Relaxed surfaces of TiSnO3 (R-3)

Miller indices refer to the conventional cell with roughly a = 5.1 Å, c = 21.4 Å. A slab's termination, or an adsorbate's site, needn't be the most stable one. Unless it was free, the lattice is the bulk crystal's, which may come from another functional.

A (0001) slab (12 O, 4 Sn and 4 Ti atoms), relaxed in r2SCAN:
20
Lattice="5.0755 0 0 -2.5377 4.3955 0 0 0 26.3062" pbc="T T F"
Sn 0 0 7.366
O -0.899 1.561 8.496
O 1.636 2.836 8.496
O -0.736 4.394 8.496
Ti 2.538 1.465 9.501
Ti 0 2.93 9.623
O 3.273 0.002 10.628
O 0.903 1.56 10.628
O 3.437 2.833 10.628
Sn 0 0 11.757
Sn 0 2.93 14.549
O 1.638 0.097 15.678
O 4.172 1.37 15.678
O 1.803 2.928 15.678
Ti 0 0 16.684
Ti 2.538 1.465 16.805
O 3.44 0.094 17.81
O 0.899 1.369 17.81
O 3.274 2.932 17.81
Sn 0 2.93 18.94
